Relaxed structures from a DFT study of the etch step (*O)3SiF + H2S(g) → (*O)2SiF(SH) + *OH (H2S breaking the Si-O back bond) on α-cristobalite SiO2(101) with 4.9 single silanols per nm²

They can include metastable forms, forms that only their symmetry keeps from distorting, and reference structures, such as a clean host or a free molecule. Many lattices were held, and may come from another functional. Learned potentials proposed many of the starting structures, and made any amorphous part.

A slab (1 F, 17 H, 63 O, 1 S and 32 Si atoms), relaxed in r2SCAN+rVV10 with the first 40 atoms held:
114
Lattice="12.8567 0 0 -2.0524 12.6918 0 0 0 22.5" pbc="T T F"
H 7.08 2.814 6
H 3.353 5.987 6
H -0.375 9.16 6
H 8.755 12.333 6
H 1.73 0.184 6.474
H 10.859 3.357 6.474
H 7.132 6.53 6.474
H 3.405 9.703 6.474
O 5.86 1.102 7.332
O 2.133 4.275 7.332
O 11.262 7.448 7.332
O 7.535 10.621 7.332
Si 6.589 2.542 7.355
Si 2.862 5.715 7.355
Si -0.866 8.888 7.355
Si 8.264 12.061 7.355
Si 2.254 0.295 7.843
O 9.267 0.518 7.774
Si 11.383 3.467 7.843
O 5.539 3.691 7.774
Si 7.656 6.64 7.843
O 1.812 6.864 7.774
Si 3.929 9.813 7.843
O 10.941 10.037 7.774
O 0 2.816 7.898
O 9.129 5.989 7.898
O 5.402 9.162 7.898
O 1.675 12.335 7.898
Si 5.232 0.017 8.345
O 2.383 1.84 8.29
Si 1.505 3.19 8.345
O 11.512 5.013 8.29
Si 10.634 6.363 8.345
O 7.785 8.186 8.29
Si 6.907 9.536 8.345
O 4.058 11.358 8.29
O 7.806 2.577 8.414
O 4.078 5.75 8.414
O 0.351 8.923 8.414
O 9.481 12.096 8.414
Si 9.106 1.719 8.852
O 10.407 2.676 8.862
Si 5.378 4.89 8.856
O 6.679 5.846 8.864
Si 1.649 8.065 8.857
O 2.955 9.025 8.876
Si 10.78 11.24 8.851
O -0.769 12.19 8.866
O 5.275 0.652 9.829
O 1.533 3.844 9.816
O 10.653 7.014 9.821
O 6.897 10.146 9.836
O 8.925 1.141 10.348
O 5.181 4.29 10.344
O 1.443 7.507 10.359
O 10.58 10.678 10.351
O 0.05 2.184 11.207
Si 0.843 3.596 11.247
O 9.103 5.433 11.229
Si 4.607 0.438 11.274
Si 9.959 6.808 11.259
O 5.601 8.348 11.279
Si 6.239 9.843 11.282
H 4.182 10.67 11.334
O 1.947 11.625 11.313
O 3.449 1.539 11.528
O -0.172 4.806 11.571
O 8.99 8.055 11.586
O 5.066 10.919 11.632
Si 9.416 1.428 11.862
Si 5.65 4.425 11.892
Si 1.929 7.674 11.898
Si 11.075 10.91 11.877
O 10.859 0.771 12.149
O 9.589 3.012 12.143
O 7.142 3.837 12.101
O 3.402 7.051 12.084
O -0.291 10.316 12.066
Si 8.666 4.325 12.336
O 2.051 9.234 12.318
O -1.66 12.476 12.251
O 5.715 0.668 12.419
Si 12.407 1.156 12.366
O 2.004 3.596 12.377
O 5.736 5.963 12.351
O 11.121 6.777 12.388
Si 4.952 7.37 12.412
O 7.413 10.022 12.377
Si 1.248 10.633 12.408
Si 3.282 2.657 12.703
Si -0.415 5.907 12.736
Si 8.739 9.165 12.744
O 4.605 3.579 12.795
O 0.865 6.895 12.837
O 10.027 10.145 12.843
O 8.347 0.751 12.859
Si 6.896 0.551 13.502
O -0.207 1.864 13.816
O 8.874 4.964 13.819
O 5.064 8.046 13.876
O 1.376 11.336 13.871
H 0.703 1.815 14.148
O 2.904 1.908 14.101
O -0.767 5.161 14.139
H 3.192 0.992 14.211
H 9.776 4.921 14.166
H 5.944 8.257 14.212
O 8.393 8.441 14.158
H -0.418 4.27 14.27
H 8.771 7.571 14.328
H 2.263 11.276 14.271
F 6.668 1.724 14.545
S 4.669 11.444 14.62
H 4.574 12.121 15.779

A slab (1 F, 17 H, 63 O, 1 S and 32 Si atoms), relaxed in r2SCAN+rVV10 with the first 40 atoms held:
114
Lattice="12.8567 0 0 -2.0524 12.6918 0 0 0 22.5" pbc="T T F"
H 7.08 2.814 6
H 3.353 5.987 6
H -0.375 9.16 6
H 8.755 12.333 6
H 1.73 0.184 6.474
H 10.859 3.357 6.474
H 7.132 6.53 6.474
H 3.405 9.703 6.474
O 5.86 1.102 7.332
O 2.133 4.275 7.332
O 11.262 7.448 7.332
O 7.535 10.621 7.332
Si 6.589 2.542 7.355
Si 2.862 5.715 7.355
Si -0.866 8.888 7.355
Si 8.264 12.061 7.355
Si 2.254 0.294 7.843
O 9.266 0.518 7.774
Si 11.383 3.467 7.843
O 5.539 3.691 7.774
Si 7.656 6.64 7.843
O 1.812 6.864 7.774
Si 3.929 9.813 7.843
O 10.942 10.037 7.774
O 0 2.816 7.898
O 9.129 5.989 7.898
O 5.402 9.162 7.898
O 1.675 12.335 7.898
Si 5.232 0.017 8.345
O 2.383 1.84 8.29
Si 1.505 3.19 8.345
O 11.512 5.013 8.29
Si 10.634 6.363 8.345
O 7.785 8.186 8.29
Si 6.907 9.536 8.345
O 4.058 11.358 8.29
O 7.806 2.577 8.414
O 4.078 5.75 8.414
O 0.351 8.923 8.414
O 9.48 12.096 8.414
Si 5.38 4.894 8.85
Si 9.104 1.717 8.853
O 10.407 2.67 8.869
O 6.679 5.852 8.863
Si 1.651 8.065 8.855
O 2.953 9.023 8.864
Si 10.78 11.238 8.854
O -0.772 12.192 8.865
O 5.258 0.627 9.847
O 1.518 3.845 9.817
O 10.651 7.036 9.811
O 6.965 10.173 9.819
O 5.208 4.305 10.342
O 1.461 7.487 10.35
O 8.891 1.12 10.353
O 10.576 10.671 10.35
H 5.334 11.969 10.899
O -0.004 2.247 11.239
Si 0.812 3.646 11.249
O 9.081 5.506 11.236
Si 9.947 6.873 11.25
Si 6.23 9.979 11.241
Si 4.558 0.512 11.302
O 5.438 8.571 11.284
O 5.157 11.183 11.433
O 1.76 11.78 11.405
O 3.512 1.729 11.533
O -0.186 4.881 11.545
O 8.981 8.126 11.561
Si 9.389 1.478 11.865
Si 5.67 4.563 11.875
Si 1.921 7.729 11.887
Si 11.049 10.93 11.88
O 9.568 3.068 12.055
O -0.344 10.308 12.123
O 10.821 0.81 12.167
O 7.135 3.944 12.163
O 5.786 6.134 12.205
O 3.387 7.108 12.15
O 2.034 9.3 12.228
O -1.691 12.509 12.201
Si 8.678 4.388 12.341
O 5.705 0.71 12.42
Si 12.379 1.181 12.373
O 1.956 3.661 12.393
O 11.104 6.845 12.384
Si 4.933 7.494 12.393
O 7.363 10.047 12.394
Si 1.197 10.665 12.448
Si 3.308 2.832 12.715
Si -0.427 5.978 12.717
Si 8.704 9.209 12.739
O 4.588 3.813 12.813
O 0.848 6.965 12.833
O 8.303 0.869 12.891
O 9.972 10.209 12.851
Si 6.851 0.643 13.539
O -0.229 1.837 13.843
O 8.955 4.965 13.833
H 4.873 10.746 13.846
O 5.136 8.116 13.877
O 1.316 11.204 13.968
O 2.995 2.134 14.149
H 9.88 4.962 14.124
O -0.797 5.227 14.116
O 8.346 8.465 14.141
H 0.658 1.728 14.211
H 6.045 8.197 14.197
H -0.351 4.396 14.318
H 8.843 7.679 14.39
H 2.204 11.262 14.354
F 6.556 1.835 14.546
H 3.725 1.782 14.666
S 4.639 11.652 14.809
